Relaxed structures from a DFT study of these cases:
- an O vacancy with added F near the interface of amorphous Al2O3 on amorphous SiO2
- an O vacancy near the interface of amorphous Al2O3 on amorphous SiO2

They can include metastable forms and reference structures, such as a clean host or a free molecule. Learned potentials proposed many of the starting structures, and made any amorphous part.

A periodic cell (Al52FO147Si35, net moment 1 μB), relaxed in r2SCAN:
235
Lattice="11 0 0 0 11 0 0 0 24.3453" pbc="T T T"
Al 2.392 8.428 0.028
Al 5.362 0.994 0.125
Al 2.501 2.905 0.122
O 2.884 6.344 0.183
Si 7.124 7.418 0.267
O 1.043 1.953 0.351
Si 8.896 5.15 0.403
O 4.197 8.705 0.352
O 4.072 2.145 0.486
Al 5.995 4.814 0.575
O 2.395 10.302 0.584
Al 0.885 0.215 0.744
Al 10.511 2.798 0.84
O 7.648 4.343 1.125
O 9.443 1.519 1.179
O 6.056 6.538 1.179
Al 9.842 7.765 1.227
O 8.083 8.296 1.28
O 9.552 6.036 1.63
Al 3.845 10.01 1.611
O 5.148 0.193 1.734
O 2.647 3.694 1.746
O 1.856 8.005 1.67
Al 2.386 6.327 1.915
O 5.439 4.082 2.055
Al 4.174 2.926 2.162
O 10.918 3.529 2.394
O 0.623 10.859 2.49
Al 8.514 1.24 2.573
O 10.497 8.537 2.6
O 7.498 10.812 2.803
O 1.186 5.532 2.908
Al 5.429 6.773 2.921
Al 7.421 9.065 2.904
Al 1.254 9.187 2.861
Al 7.129 4.091 2.983
Al 10.326 5.144 2.969
O 5.795 8.46 2.963
O 7.093 2.254 3.098
Al 1.526 3.681 3.164
O 3.68 6.439 3.173
O 3.075 9.874 3.177
Al 5.935 0.848 3.265
O 4.424 1.991 3.628
O 8.761 4.375 3.659
Al 0.337 0.87 3.911
O 1.676 1.987 3.854
O 6.354 5.585 3.912
O 9.609 1.329 3.97
O 8.372 8.349 4.173
O 10.18 6.246 4.318
Al 10.19 7.982 4.328
O 2.745 4.075 4.423
O 1.005 8.523 4.474
Al 3.865 10.277 4.69
O 5.55 10.838 4.701
Al 3.017 5.762 4.77
Al 3.153 2.343 4.971
Al 9.116 5.155 5.306
Al 9.429 2.308 5.432
O 10.908 3.221 5.439
O 0.277 10.89 5.448
O 3.005 0.543 5.598
O 3.539 8.812 5.639
Al 6.219 5.926 5.74
O 4.391 5.699 5.813
O 8.379 3.592 6.034
O 8.008 6.339 5.991
Al 7.886 8.204 5.963
Al 1.834 8.333 5.968
O 1.977 6.588 6.119
O 6.076 7.697 6.132
O 9.98 8.37 6.149
O 8.012 10.068 6.074
Al 6.527 0.016 6.239
Al 9.737 10.358 6.447
Al 1.611 0.164 6.581
O 6.564 1.636 6.712
O 3.503 2.961 6.672
O 10.284 5.424 6.698
O 9.528 1.175 6.768
Al 4.726 8.501 6.892
Al 10.982 3.888 7.026
O 6.089 4.572 6.996
Al 7.121 3.167 7.161
Al 4.325 4.543 7.25
O 5.651 9.946 7.276
O 1.669 9.529 7.354
Al 9.767 6.883 7.516
O 1.258 1.437 7.729
O 1.535 4.23 7.696
Al 1.811 5.95 7.828
O 8.365 8.122 7.937
Al 10.486 1.288 8.329
Al 2.516 2.809 8.25
O 3.517 5.863 8.337
O 10.061 10.405 8.255
O 10.11 3.102 8.392
O 0.415 6.988 8.419
O 3.979 8.754 8.526
O 8.832 5.828 8.822
O 7.382 3.392 8.963
O 4.24 3.592 8.955
Al 2.41 9.392 9.005
Al 5.687 9.584 9.02
Al 8.815 9.512 9.124
Al 9.007 4.132 9.344
Al 7.838 7.18 9.444
O 7.314 10.378 9.393
O 5.02 0.108 9.707
O 6.198 7.929 9.676
Al 5.819 3.669 9.812
O 1.895 2.741 9.942
O 2.4 10.864 9.978
Al 3.677 5.343 10.131
O 10.821 1.03 10.183
O 1.695 5.474 10.165
Al 0.621 6.903 10.199
O 1.852 8.226 10.294
O 5.547 5.269 10.425
Al 6.607 0.657 10.502
Al 1.601 1.258 10.828
O 8.245 1.253 10.895
O 9.791 4.149 10.916
F 9.528 9.993 10.907
O 5.902 2.412 11.081
O 3.963 6.878 11.113
Al 3.998 10.82 11.11
Si 9.633 0.594 11.217
O 7.743 6.646 11.152
Al 5.841 6.939 11.212
O 10.311 7.297 11.221
Al 1.459 3.982 11.262
Si 2.891 7.985 11.612
O 3.267 4.16 11.674
O 3.639 9.329 11.891
O 5.773 10.927 11.94
O 3.078 1 12.064
Si 9.01 7.065 12.133
O 0.911 2.359 12.205
O 7.586 3.974 12.24
Si 9.161 4.308 12.408
Si 6.41 2.971 12.582
O 0.868 4.946 12.622
O 10.121 0.668 12.736
O 1.956 7.385 12.764
O 5.983 7.752 12.783
O 9.242 5.769 13.07
O 8.541 8.288 13.08
O 5.276 3.87 13.305
Si 3.669 4.043 13.264
Si 10.776 2.042 13.355
O 9.717 3.223 13.442
Si 6.064 0.255 13.5
O 6.837 1.696 13.491
Si 1.612 5.995 13.563
Si 3.219 1.126 13.703
Si 7.054 8.415 13.777
O 3.079 2.709 14.002
O 3.051 5.33 14.032
O 6.862 10.02 14.113
O 4.63 0.522 14.195
O 2.102 0.224 14.43
O 0.662 6.427 14.773
O 0.139 1.751 14.886
O 7.058 7.728 15.242
Si 1.063 0.64 15.607
Si 10.973 6.537 16.208
O 0.245 10.384 16.153
O 9.796 5.444 16.445
O 10.328 8.008 16.438
O 1.86 1.321 16.808
Si 6.869 7.849 16.837
O 5.396 7.3 17.222
O 1.136 6.304 17.293
Si 10.682 9.35 17.264
O 7.092 9.427 17.286
O 8.152 1.197 17.594
O 7.795 6.738 17.563
O 1.724 3.76 17.652
Si 8.841 5.531 17.762
O 3.205 8.338 17.909
O 8.194 4.026 17.961
Si 1.886 2.237 18.12
O 9.442 9.991 18.051
Si 7.958 10.598 18.067
Si 1.863 5.251 18.254
O 3.42 5.703 18.273
Si 4.22 7.126 18.284
O 0.714 8.994 18.437
Si 8.01 2.527 18.588
O 3.312 2.018 18.855
O 9.755 6.079 18.992
Si 2.208 9.003 18.986
O 0.755 1.734 19.191
O 6.522 2.292 19.223
O 2.627 10.521 19.242
O 7.28 10.77 19.541
O 1.114 5.222 19.701
O 9.056 2.425 19.847
O 4.727 7.28 19.834
Si 3.334 0.79 19.918
Si 6.336 0.956 20.147
O 4.834 0.403 20.227
Si 10.675 5.734 20.282
O 2.342 8.118 20.337
Si 0.8 1.405 20.798
O 9.716 4.702 21.066
Si 3.672 7.522 21.053
O 2.384 1.225 21.183
Si 9.584 3.131 21.225
O 10.961 0.116 21.263
O 0.007 6.82 21.396
O 0.085 2.62 21.578
O 6.639 1.344 21.654
O 3.375 6.191 21.902
O 4.313 8.623 22.047
O 9.932 8.973 22.099
O 8.576 2.827 22.445
Si 10.112 10.51 22.523
Si 0.021 7.877 22.604
O 8.676 0.214 22.724
Si 7.722 1.506 22.824
O 1.533 8.366 22.903
O 2.492 4.067 23.23
Si 3.431 5.364 23.289
Si 5.065 9.148 23.345
O 5.135 10.72 23.356
O 6.479 8.37 23.518
O 4.963 4.909 23.585
O 8.002 6.239 23.882
O 10.853 10.516 23.94
O 10.494 7.385 24.051
O 6.888 1.728 24.185
O 10.008 4.169 24.214

A periodic cell (Al52FO147Si35, charge -1), relaxed in r2SCAN:
235
Lattice="11 0 0 0 11 0 0 0 24.3453" pbc="T T T"
Al 2.39 8.43 0.045
Al 5.349 0.997 0.141
Al 2.496 2.915 0.147
O 2.877 6.344 0.204
Si 7.119 7.43 0.291
O 1.041 1.957 0.351
Si 8.885 5.154 0.41
O 4.197 8.697 0.368
O 4.069 2.158 0.506
Al 5.985 4.829 0.596
O 2.408 10.302 0.585
Al 0.899 0.218 0.74
Al 10.505 2.803 0.839
O 7.636 4.351 1.132
O 9.428 1.528 1.164
O 6.044 6.55 1.192
Al 9.831 7.77 1.255
O 8.075 8.3 1.308
O 9.555 6.035 1.63
Al 3.853 10.004 1.631
O 5.148 0.194 1.744
O 1.845 8.01 1.68
O 2.634 3.7 1.766
Al 2.376 6.333 1.94
O 5.429 4.098 2.074
Al 4.163 2.945 2.188
O 10.918 3.536 2.384
O 0.634 10.867 2.48
Al 8.514 1.254 2.572
O 10.487 8.562 2.613
O 7.502 10.827 2.806
O 1.174 5.535 2.921
Al 5.42 6.788 2.943
Al 7.41 9.081 2.945
Al 1.252 9.192 2.877
Al 7.123 4.108 3.005
Al 10.316 5.142 2.982
O 5.779 8.478 2.964
O 7.092 2.268 3.096
Al 1.511 3.693 3.198
O 3.672 6.451 3.189
O 3.072 9.879 3.187
Al 5.936 0.86 3.278
O 4.426 1.996 3.636
O 8.757 4.383 3.662
Al 0.348 0.871 3.906
O 9.63 1.363 3.949
O 1.673 2.002 3.879
O 6.354 5.606 3.921
O 8.361 8.375 4.207
O 10.164 6.269 4.303
Al 10.176 8.001 4.346
O 2.763 4.086 4.425
O 1.011 8.508 4.474
Al 3.875 10.27 4.706
O 5.557 10.84 4.698
Al 3.023 5.771 4.802
Al 3.165 2.346 4.991
Al 9.133 5.191 5.327
Al 9.438 2.382 5.391
O 10.883 3.366 5.367
O 0.3 10.891 5.421
O 3.014 0.54 5.599
O 3.544 8.79 5.626
O 4.404 5.731 5.827
Al 6.237 5.955 5.762
O 8.377 3.636 6.028
O 8.012 6.364 5.998
Al 1.836 8.329 5.973
O 1.98 6.59 6.145
Al 7.917 8.23 6.054
O 9.99 8.401 6.143
O 8.009 10.101 6.093
O 6.093 7.716 6.183
Al 6.519 0.032 6.261
Al 9.743 10.404 6.409
Al 1.618 0.154 6.59
O 9.559 1.239 6.706
O 6.565 1.668 6.677
O 3.531 2.978 6.665
O 10.303 5.502 6.706
Al 4.713 8.496 6.905
Al 0 3.958 6.997
O 6.101 4.59 6.99
Al 7.132 3.187 7.162
Al 4.345 4.56 7.267
O 5.586 9.975 7.257
O 1.697 9.518 7.353
Al 9.793 6.937 7.574
O 1.292 1.484 7.672
O 1.559 4.247 7.678
Al 1.831 5.961 7.873
O 8.432 8.175 7.994
O 10.172 10.457 8.143
Al 2.541 2.819 8.247
Al 10.524 1.35 8.29
O 10.115 3.168 8.329
O 3.538 5.872 8.354
O 0.439 6.998 8.483
O 3.98 8.722 8.541
O 4.263 3.596 8.942
O 8.866 5.866 8.85
O 7.39 3.415 8.954
Al 2.404 9.352 9.027
Al 5.686 9.598 9.012
Al 8.919 9.839 9.233
Al 9.02 4.151 9.343
O 7.27 10.448 9.279
Al 7.873 7.226 9.478
O 4.994 0.104 9.706
O 6.24 7.959 9.718
Al 5.833 3.658 9.825
O 1.953 2.724 9.938
O 2.375 10.827 9.979
O 10.824 1.149 10.085
Al 3.694 5.327 10.155
O 1.736 5.428 10.179
Al 0.654 6.842 10.27
O 1.866 8.187 10.339
F 8.924 8.453 10.268
O 5.551 5.257 10.424
Al 6.621 0.673 10.487
Al 1.539 1.23 10.78
O 8.212 1.343 10.915
O 9.799 4.138 10.908
Si 9.548 0.391 10.962
O 5.833 2.39 11.08
O 3.992 6.864 11.128
Al 3.991 10.805 11.11
O 7.763 6.553 11.176
Al 5.879 6.908 11.219
Al 1.488 3.922 11.288
O 10.434 7.052 11.424
Si 2.92 7.961 11.646
O 3.292 4.133 11.705
O 3.647 9.318 11.913
O 5.797 10.885 11.915
O 3.08 0.972 12.067
O 0.912 2.301 12.18
O 7.548 3.925 12.173
Si 9.034 6.913 12.199
Si 9.129 4.188 12.386
O 10.154 0.484 12.509
Si 6.394 2.92 12.569
O 0.906 4.877 12.657
O 2.017 7.335 12.812
O 6.003 7.721 12.791
O 9.187 5.607 13.148
O 8.582 8.158 13.138
Si 10.701 1.844 13.203
O 5.29 3.827 13.338
Si 3.683 3.993 13.295
O 9.651 3.033 13.352
Si 6.09 0.204 13.471
O 6.829 1.659 13.491
Si 1.635 5.941 13.583
Si 3.241 1.071 13.696
Si 7.086 8.369 13.775
O 3.099 2.65 14.027
O 3.063 5.271 14.086
O 6.911 9.98 14.088
O 4.654 0.451 14.177
O 2.152 0.161 14.46
O 0.034 1.536 14.752
O 0.665 6.391 14.782
O 7.037 7.704 15.257
Si 1.032 0.571 15.549
Si 10.967 6.508 16.207
O 0.309 10.288 16.171
O 9.799 5.409 16.469
O 10.294 7.964 16.457
O 1.729 1.367 16.749
Si 6.858 7.834 16.842
O 5.384 7.296 17.247
O 1.128 6.31 17.307
Si 10.677 9.302 17.273
O 7.085 9.412 17.294
O 8.141 1.189 17.597
O 7.781 6.722 17.576
O 1.704 3.774 17.657
Si 8.834 5.522 17.772
O 3.187 8.33 17.933
O 8.18 4.02 17.979
O 9.441 9.99 18.035
Si 1.835 2.236 18.075
Si 7.954 10.586 18.059
Si 1.85 5.256 18.267
O 3.409 5.7 18.301
Si 4.208 7.122 18.304
O 0.675 8.931 18.479
Si 7.999 2.517 18.589
O 3.279 1.978 18.772
O 9.739 6.08 19.008
Si 2.175 8.981 19.004
O 0.726 1.752 19.18
O 6.511 2.283 19.228
O 2.572 10.509 19.242
O 7.271 10.758 19.534
O 1.101 5.226 19.716
O 9.045 2.412 19.849
Si 3.308 0.786 19.871
O 4.719 7.279 19.853
Si 6.319 0.938 20.135
O 4.81 0.398 20.182
Si 10.661 5.734 20.295
O 2.334 8.114 20.364
Si 0.791 1.417 20.781
O 2.383 1.256 21.143
O 9.7 4.695 21.07
Si 3.667 7.521 21.073
O 10.973 0.115 21.245
Si 9.564 3.125 21.225
O 10.989 6.808 21.423
O 6.615 1.305 21.65
O 0.064 2.613 21.583
O 3.369 6.19 21.921
O 4.315 8.62 22.064
O 9.941 8.981 22.092
O 8.538 2.828 22.43
Si 10.123 10.52 22.51
Si 0.015 7.881 22.62
O 8.685 0.223 22.707
Si 7.705 1.495 22.814
O 1.531 8.356 22.919
O 2.487 4.069 23.247
Si 3.424 5.367 23.311
Si 5.059 9.151 23.364
O 5.111 10.724 23.37
O 6.481 8.387 23.538
O 4.957 4.913 23.601
O 7.992 6.252 23.896
O 10.87 10.537 23.921
O 10.475 7.415 24.067
O 6.877 1.716 24.176
O 9.986 4.168 24.206

A periodic cell (Al52FO147Si35, charge -1), relaxed in r2SCAN:
235
Lattice="11 0 0 0 11 0 0 0 24.3453" pbc="T T T"
Al 5.326 0.981 0.149
Al 2.388 8.383 0.064
Al 2.485 2.906 0.164
O 2.862 6.32 0.219
Si 7.122 7.408 0.247
O 1.042 1.929 0.365
Si 8.882 5.136 0.407
O 4.199 8.661 0.352
O 4.061 2.158 0.525
Al 5.976 4.813 0.589
O 2.416 10.262 0.601
Al 0.916 0.184 0.754
Al 10.504 2.787 0.829
O 9.399 1.53 1.127
O 7.627 4.333 1.123
O 6.059 6.537 1.175
O 8.084 8.304 1.246
Al 9.839 7.745 1.263
O 9.526 6.017 1.642
Al 3.862 9.945 1.644
O 5.125 0.169 1.746
O 1.867 7.978 1.713
O 2.611 3.704 1.781
Al 2.371 6.289 1.965
O 5.414 4.11 2.08
Al 4.145 2.956 2.203
O 10.904 3.523 2.374
Al 8.489 1.265 2.536
O 0.633 10.832 2.493
O 10.518 8.522 2.623
Al 7.384 9.093 2.827
O 7.48 10.834 2.771
O 1.15 5.52 2.948
Al 5.412 6.775 2.926
O 5.756 8.479 2.9
Al 1.26 9.156 2.914
Al 7.111 4.106 3.003
Al 10.3 5.121 2.993
O 7.066 2.265 3.086
Al 1.479 3.677 3.228
O 3.671 6.421 3.211
O 3.061 9.838 3.198
Al 5.909 0.856 3.27
O 4.407 1.982 3.633
O 8.749 4.344 3.674
Al 0.319 0.848 3.9
O 9.617 1.382 3.901
O 1.644 1.982 3.892
O 6.369 5.617 3.914
O 8.357 8.369 4.064
O 10.121 6.27 4.293
O 2.756 4.06 4.43
Al 10.181 7.992 4.357
O 0.987 8.503 4.551
Al 3.845 10.261 4.708
O 5.527 10.823 4.688
Al 3.025 5.737 4.847
Al 3.149 2.324 4.995
Al 9.418 2.467 5.298
O 10.875 3.444 5.308
Al 9.113 5.215 5.346
O 0.23 10.879 5.422
O 2.971 0.517 5.593
O 3.563 8.794 5.652
O 4.433 5.663 5.825
Al 6.223 5.94 5.771
Al 7.877 8.233 5.79
O 8.359 3.676 6.023
O 7.979 6.404 5.993
Al 1.877 8.278 6.029
O 7.972 10.082 6.011
O 6.087 7.744 6.121
Al 6.502 0.043 6.225
O 2.035 6.55 6.199
O 9.797 8.338 6.172
Al 9.645 10.53 6.408
Al 1.565 0.127 6.581
O 9.519 1.34 6.628
O 6.549 1.681 6.6
O 3.554 2.94 6.659
O 10.271 5.512 6.705
Al 4.75 8.544 6.924
Al 0.015 3.987 6.966
O 6.135 4.597 7.036
Al 7.143 3.167 7.157
Al 4.378 4.515 7.285
O 5.697 9.973 7.303
O 1.688 9.513 7.361
O 1.588 4.224 7.64
Al 9.832 6.951 7.605
O 1.277 1.474 7.654
Al 1.885 5.899 8.05
O 10.057 10.609 8.112
Al 2.544 2.791 8.222
Al 10.511 1.376 8.287
O 10.151 3.17 8.319
O 3.633 5.833 8.379
O 0.479 6.961 8.394
O 4.016 8.772 8.529
O 8.81 8.15 8.563
O 8.726 5.712 8.753
O 4.298 3.526 8.936
O 7.396 3.284 8.956
Al 2.439 9.408 9.03
Al 5.817 9.563 9.047
Al 9.006 4.067 9.33
Al 7.793 7.026 9.43
Al 9.238 9.694 9.41
O 7.442 10.25 9.48
O 6.222 7.842 9.634
O 5.139 0.079 9.728
F 10.947 8.965 9.731
Al 5.847 3.599 9.826
O 1.928 2.774 9.904
O 2.472 10.899 9.962
O 10.855 1.107 10.11
O 1.737 5.555 10.081
Al 3.745 5.347 10.177
Al 0.589 7.236 10.159
O 2.093 8.181 10.319
O 5.63 5.23 10.422
Al 6.743 0.585 10.544
Al 1.58 1.281 10.782
O 9.787 4.16 10.893
O 8.296 1.31 10.973
Si 9.625 0.36 11.074
O 5.89 2.376 11.115
Al 4.061 10.836 11.102
Al 1.457 4.039 11.195
O 7.821 6.726 11.169
O 4.074 6.825 11.223
Al 5.911 6.908 11.249
O 10.37 7.192 11.358
O 3.276 4.174 11.66
Si 3.024 7.976 11.673
O 3.757 9.338 11.915
O 5.845 10.911 11.975
O 3.115 0.991 12.063
O 0.946 2.39 12.159
O 7.564 3.974 12.217
Si 9.065 7.005 12.234
Si 9.15 4.238 12.383
O 10.252 0.536 12.597
Si 6.411 2.949 12.588
O 0.895 4.99 12.575
O 2.061 7.415 12.83
O 6.056 7.75 12.805
O 9.209 5.671 13.127
Si 10.777 1.939 13.226
O 8.611 8.229 13.193
O 5.276 3.862 13.306
Si 3.668 4.017 13.255
O 9.696 3.104 13.361
Si 6.108 0.251 13.527
O 6.845 1.71 13.547
Si 1.639 6.002 13.546
Si 3.254 1.097 13.693
Si 7.103 8.415 13.818
O 3.096 2.68 14.003
O 3.047 5.293 14.046
O 4.662 0.498 14.211
O 6.914 10.018 14.157
O 2.155 0.183 14.443
O 0.13 1.676 14.783
O 0.666 6.41 14.762
O 7.046 7.717 15.281
Si 1.053 0.611 15.546
O 0.253 10.348 16.121
Si 10.973 6.518 16.191
O 10.318 7.983 16.437
O 9.794 5.43 16.457
O 1.789 1.316 16.782
Si 6.859 7.832 16.868
Si 10.678 9.336 17.236
O 1.126 6.288 17.295
O 5.392 7.268 17.261
O 7.069 9.411 17.326
O 8.138 1.19 17.602
O 7.795 6.729 17.597
O 1.678 3.741 17.665
Si 8.844 5.524 17.774
O 3.186 8.295 17.918
O 8.195 4.018 17.978
O 9.437 9.987 18.022
Si 1.843 2.208 18.098
Si 7.953 10.588 18.07
Si 1.842 5.23 18.257
O 3.405 5.664 18.28
Si 4.202 7.087 18.3
O 0.698 8.986 18.429
Si 8.006 2.518 18.595
O 3.28 1.989 18.821
O 9.753 6.065 19.013
Si 2.189 8.978 18.981
O 0.73 1.699 19.188
O 6.52 2.29 19.241
O 2.632 10.49 19.229
O 7.287 10.766 19.552
O 1.109 5.215 19.716
Si 3.322 0.773 19.893
O 9.051 2.405 19.855
O 4.691 7.244 19.855
O 4.827 0.407 20.21
Si 6.334 0.946 20.153
Si 10.67 5.715 20.302
O 2.311 8.106 20.345
Si 0.788 1.378 20.794
O 9.71 4.676 21.079
Si 3.638 7.511 21.069
O 2.375 1.2 21.163
Si 9.577 3.105 21.235
O 10.947 0.094 21.269
O 10.997 6.789 21.431
O 0.081 2.595 21.58
O 6.631 1.312 21.666
O 3.341 6.189 21.934
O 4.295 8.622 22.04
O 9.935 8.95 22.125
O 8.569 2.791 22.453
Si 10.11 10.492 22.54
Si 0.023 7.853 22.635
O 8.666 0.182 22.744
Si 7.71 1.475 22.843
O 1.537 8.336 22.929
O 2.476 4.052 23.255
Si 3.408 5.353 23.316
Si 5.046 9.133 23.346
O 5.109 10.706 23.373
O 6.466 8.357 23.498
O 4.945 4.904 23.598
O 8.002 6.228 23.872
O 10.867 10.512 23.946
O 10.501 7.374 24.086
O 6.859 1.702 24.191
O 9.995 4.163 24.206

A periodic cell (Al52FO147Si35, charge -1), relaxed in r2SCAN:
235
Lattice="11 0 0 0 11 0 0 0 24.3453" pbc="T T T"
Al 2.45 2.842 0.037
Al 5.416 1.042 0.075
O 0.901 2.014 0.193
O 3.975 8.961 0.246
O 3.021 6.125 0.286
Si 7.03 7.464 0.295
O 4.05 2.107 0.384
Si 8.799 5.219 0.386
Al 5.908 4.839 0.542
O 2.179 10.602 0.613
Al 0.471 0.384 0.837
Al 10.454 2.883 0.789
O 7.569 4.385 1.084
O 9.642 1.387 1.22
O 5.951 6.559 1.161
Al 9.808 7.786 1.182
O 8.046 8.319 1.272
O 1.786 8.13 1.507
O 9.467 6.08 1.61
Al 3.691 10.261 1.551
O 5.148 0.248 1.69
O 2.56 3.52 1.695
Al 2.341 6.462 1.848
O 5.375 4.002 1.958
Al 4.117 2.853 2.095
O 10.834 3.551 2.366
Al 8.552 1.215 2.594
O 10.45 8.551 2.557
O 0.511 10.885 2.562
O 1.123 5.563 2.728
Al 1.213 9.235 2.807
O 7.517 10.799 2.804
Al 7.054 4.087 2.938
Al 10.268 5.178 2.925
Al 5.336 6.795 2.914
O 7.103 2.239 3.02
O 5.874 8.419 3.025
Al 7.478 9.048 2.954
Al 1.479 3.715 3.09
O 3.039 9.962 3.132
O 3.573 6.565 3.18
Al 5.926 0.848 3.261
O 4.394 2 3.608
O 8.687 4.419 3.598
O 1.626 2.031 3.842
O 6.163 5.498 3.821
Al 0.325 0.89 3.998
O 9.595 1.351 4.012
O 8.452 8.372 4.25
O 10.187 6.233 4.308
Al 10.243 7.975 4.322
O 1.051 8.461 4.341
O 2.648 4.152 4.368
Al 3.801 10.3 4.7
O 5.527 10.834 4.692
Al 2.916 5.845 4.77
Al 3.091 2.408 4.948
Al 9.041 5.162 5.267
Al 9.427 2.288 5.504
O 10.897 3.208 5.506
O 0.316 10.886 5.499
O 2.986 0.618 5.587
Al 6.072 5.867 5.652
O 7.8 6.269 5.708
O 3.367 8.902 5.687
O 4.279 5.644 5.803
Al 7.671 8.096 5.944
O 8.362 3.58 6.013
Al 1.47 8.405 6.035
O 1.908 6.657 6.128
O 5.884 7.659 6.058
O 8.047 10.008 6.081
O 10.454 8.409 6.226
Al 6.565 10.982 6.23
Al 9.76 10.308 6.55
Al 1.646 0.212 6.637
O 6.604 1.609 6.701
O 3.419 3.005 6.658
O 10.172 5.474 6.685
O 9.535 1.143 6.812
O 6.036 4.525 6.931
Al 4.604 8.543 6.882
Al 10.925 3.962 7.055
Al 7.11 3.166 7.156
Al 4.295 4.523 7.25
O 5.671 9.91 7.255
O 1.647 9.619 7.451
Al 9.873 6.948 7.593
O 8.315 7.884 7.609
O 1.484 4.294 7.733
O 1.259 1.48 7.781
Al 1.861 5.996 7.81
Al 2.471 2.857 8.267
Al 10.486 1.308 8.373
O 10.089 3.122 8.418
O 3.538 5.862 8.353
O 10.085 10.445 8.354
O 0.509 7.006 8.456
O 3.977 8.787 8.559
O 4.244 3.567 8.938
O 8.981 5.862 8.924
O 7.381 3.443 8.957
Al 5.76 9.584 9.005
Al 2.418 9.432 9.05
Al 9.02 4.168 9.399
Al 7.996 7.318 9.405
Al 8.943 9.533 9.371
O 7.381 10.42 9.408
O 6.258 7.945 9.644
O 5.067 0.109 9.7
Al 5.811 3.679 9.809
O 1.896 2.801 9.978
O 2.429 10.913 10.014
Al 3.69 5.398 10.166
O 1.743 5.52 10.249
Al 0.651 6.939 10.241
O 10.846 1.091 10.255
O 5.547 5.271 10.438
O 1.873 8.272 10.356
Al 6.646 0.669 10.499
Al 1.634 1.308 10.857
O 8.264 1.31 10.94
O 9.817 4.127 10.981
O 5.922 2.429 11.091
O 7.797 6.673 11.137
O 4.016 6.939 11.102
F 9.577 10.085 11.093
Al 4.033 10.85 11.099
Al 5.92 6.958 11.163
Si 9.661 0.701 11.307
Al 1.491 4.028 11.312
O 10.422 7.286 11.369
Si 2.946 8.026 11.642
O 3.303 4.182 11.719
O 3.665 9.386 11.93
O 5.808 10.942 11.943
O 3.143 1.061 12.058
Si 9.037 7.085 12.147
O 0.963 2.404 12.265
O 7.619 3.963 12.289
Si 9.182 4.335 12.464
Si 6.434 2.966 12.596
O 0.918 4.971 12.695
O 10.124 0.785 12.833
O 2.066 7.408 12.829
O 6.011 7.746 12.772
O 9.223 5.798 13.117
O 8.558 8.302 13.112
O 5.312 3.858 13.342
Si 3.709 4.045 13.301
Si 10.833 2.135 13.429
Si 6.078 0.249 13.507
O 6.851 1.689 13.514
O 9.777 3.313 13.544
Si 1.69 6.022 13.604
Si 3.249 1.136 13.694
Si 7.063 8.407 13.78
O 3.115 2.71 14.045
O 3.112 5.33 14.092
O 6.858 10.009 14.137
O 4.643 0.51 14.207
O 2.098 0.218 14.362
O 0.755 6.465 14.826
O 0.227 1.827 14.956
O 7.043 7.718 15.257
Si 1.111 0.631 15.579
O 0.225 10.411 16.116
Si 0.04 6.515 16.242
O 9.841 5.438 16.434
O 10.418 7.989 16.503
O 2.003 1.212 16.776
Si 6.88 7.798 16.853
O 5.435 7.183 17.267
O 7.087 9.374 17.337
Si 10.724 9.377 17.258
O 1.16 6.193 17.351
O 8.175 1.149 17.564
O 7.852 6.715 17.566
O 1.67 3.615 17.709
Si 8.884 5.494 17.747
O 3.165 8.112 17.837
O 8.24 3.983 17.907
Si 1.915 2.083 18.115
O 9.456 9.954 18.053
Si 7.972 10.56 18.072
Si 1.877 5.113 18.288
O 3.452 5.523 18.286
Si 4.226 6.966 18.285
O 0.797 9.13 18.423
Si 8.053 2.493 18.541
O 3.314 1.954 18.921
Si 2.296 8.931 18.912
O 9.779 5.981 19.016
O 0.789 1.405 19.101
O 2.975 10.368 19.081
O 6.557 2.29 19.165
O 7.315 10.781 19.553
O 1.138 5.115 19.738
O 9.101 2.379 19.803
O 4.69 7.192 19.838
Si 3.412 0.666 19.905
Si 6.401 0.998 20.151
O 4.912 0.464 20.345
Si 10.697 5.625 20.305
O 2.334 8.099 20.3
Si 0.814 1.226 20.734
O 2.36 0.894 21.138
O 9.73 4.6 21.107
Si 3.652 7.516 21.059
Si 9.725 3.012 21.177
O 10.808 0.134 21.343
O 0.292 2.621 21.336
O 0.041 6.721 21.403
O 6.784 1.496 21.609
O 3.341 6.235 21.962
O 4.305 8.694 21.959
O 9.907 8.871 22.031
O 8.947 2.499 22.492
Si 0.012 7.81 22.572
Si 10.009 10.383 22.552
Si 7.808 1.402 22.83
O 1.494 8.413 22.829
O 8.518 10.955 22.786
O 2.53 4.005 23.143
Si 3.461 5.308 23.294
Si 4.978 9.244 23.295
O 5.176 10.81 23.256
O 5.024 4.858 23.449
O 6.343 8.422 23.582
O 7.923 6.319 23.869
O 10.493 7.346 24.025
O 10.757 10.362 23.98
O 6.988 1.713 24.179
O 9.884 4.22 24.18
Al 2.151 8.912 24.306
